Relaxed surfaces of LaPd2Al (Pnma)

Miller indices refer to the conventional cell with roughly a = 7.7 Å, b = 7.0 Å, c = 5.9 Å. A slab's termination, or an adsorbate's site, needn't be the most stable one. Unless it was free, the lattice is the bulk crystal's, which may come from another functional.

A (101) slab with N added as an adsorbate (8 Al, 8 La, 1 N and 16 Pd atoms), relaxed in RPBE with the first 17 atoms held:
33
Lattice="7.1119 0 0 0 9.8271 0 0 0 24.0023" pbc="T T F"
La 5.334 7.963 6.745
La 1.778 3.356 6.94
Pd 3.945 1.018 7.256
Pd 6.722 1.018 7.256
Al 1.778 6.668 7.305
Al 5.334 3.186 7.867
Pd 3.912 5.401 8.032
Pd 6.756 5.401 8.032
Al 1.778 0.475 8.425
Pd 0.348 8.184 8.813
Pd 3.208 8.184 8.813
Pd 0.384 2.704 9.53
Pd 3.172 2.704 9.53
Al 5.334 7.022 9.756
La 5.334 0.492 9.875
La 1.778 5.68 10.324
La 5.334 4.147 11.178
La 1.698 9.382 11.723
Al 1.713 2.791 11.754
Pd 3.88 7.228 11.946
Pd 6.645 7.13 12.039
Pd 3.907 1.643 12.614
Pd 6.759 1.619 12.8
Pd 3.086 4.618 13.065
Al 5.28 9.291 13.122
Pd 0.266 4.462 13.4
Al 1.613 6.694 13.606
Al 5.38 3.112 14.271
Pd 0.312 8.786 14.324
Pd 3.102 8.764 14.303
La 4.98 6.199 14.778
La 2.241 2.549 14.991
N 4.038 4.008 15.215

A (101) slab with N added as an adsorbate (8 Al, 8 La, 1 N and 16 Pd atoms), relaxed in RPBE with the first 17 atoms held:
33
Lattice="7.1119 0 0 0 9.8271 0 0 0 24.0023" pbc="T T F"
La 5.334 7.963 6.745
La 1.778 3.356 6.94
Pd 3.945 1.018 7.256
Pd 6.722 1.018 7.256
Al 1.778 6.668 7.305
Al 5.334 3.186 7.867
Pd 3.912 5.401 8.032
Pd 6.756 5.401 8.032
Al 1.778 0.475 8.425
Pd 0.348 8.184 8.813
Pd 3.208 8.184 8.813
Pd 0.384 2.704 9.53
Pd 3.172 2.704 9.53
Al 5.334 7.022 9.756
La 5.334 0.492 9.875
La 1.778 5.68 10.324
La 5.334 4.147 11.178
La 1.713 9.428 11.607
Al 1.709 2.848 11.816
Pd 3.85 7.114 11.851
Pd 6.734 7.092 11.87
Pd 3.899 1.645 12.359
Pd 6.75 1.66 12.734
Pd 3.088 4.555 13.272
Pd 0.227 4.454 13.47
Al 1.631 6.675 13.577
Pd 3.039 8.769 14.153
Pd 0.223 8.939 14.194
Al 5.171 3.231 14.297
Al 5.12 0.459 14.434
La 5.311 6.823 14.4
La 2.224 1.906 15.041
N 4.408 1.947 15.416

A (101) slab (8 Al, 8 La and 16 Pd atoms), relaxed in RPBE with the first 17 atoms held:
32
Lattice="7.1119 0 0 0 9.8271 0 0 0 24.0023" pbc="T T F"
La 5.334 7.963 6.745
La 1.778 3.356 6.94
Pd 3.945 1.018 7.256
Pd 6.722 1.018 7.256
Al 1.778 6.668 7.305
Al 5.334 3.186 7.867
Pd 3.912 5.401 8.032
Pd 6.756 5.401 8.032
Al 1.778 0.475 8.425
Pd 0.348 8.184 8.813
Pd 3.208 8.184 8.813
Pd 0.384 2.704 9.53
Pd 3.172 2.704 9.53
Al 5.334 7.022 9.756
La 5.334 0.492 9.875
La 1.778 5.68 10.324
La 5.334 4.147 11.178
La 1.772 9.346 11.627
Al 1.771 2.819 11.749
Pd 3.934 7.129 11.967
Pd 6.722 7.127 11.971
Pd 3.899 1.649 12.685
Pd 6.76 1.646 12.696
Al 5.326 9.358 13.079
Pd 0.348 4.43 13.465
Pd 3.194 4.432 13.46
Al 1.769 6.648 13.629
Al 5.326 3.162 14.199
Pd 0.382 8.816 14.249
Pd 3.159 8.814 14.248
La 5.323 6.472 14.554
La 1.779 1.875 14.761
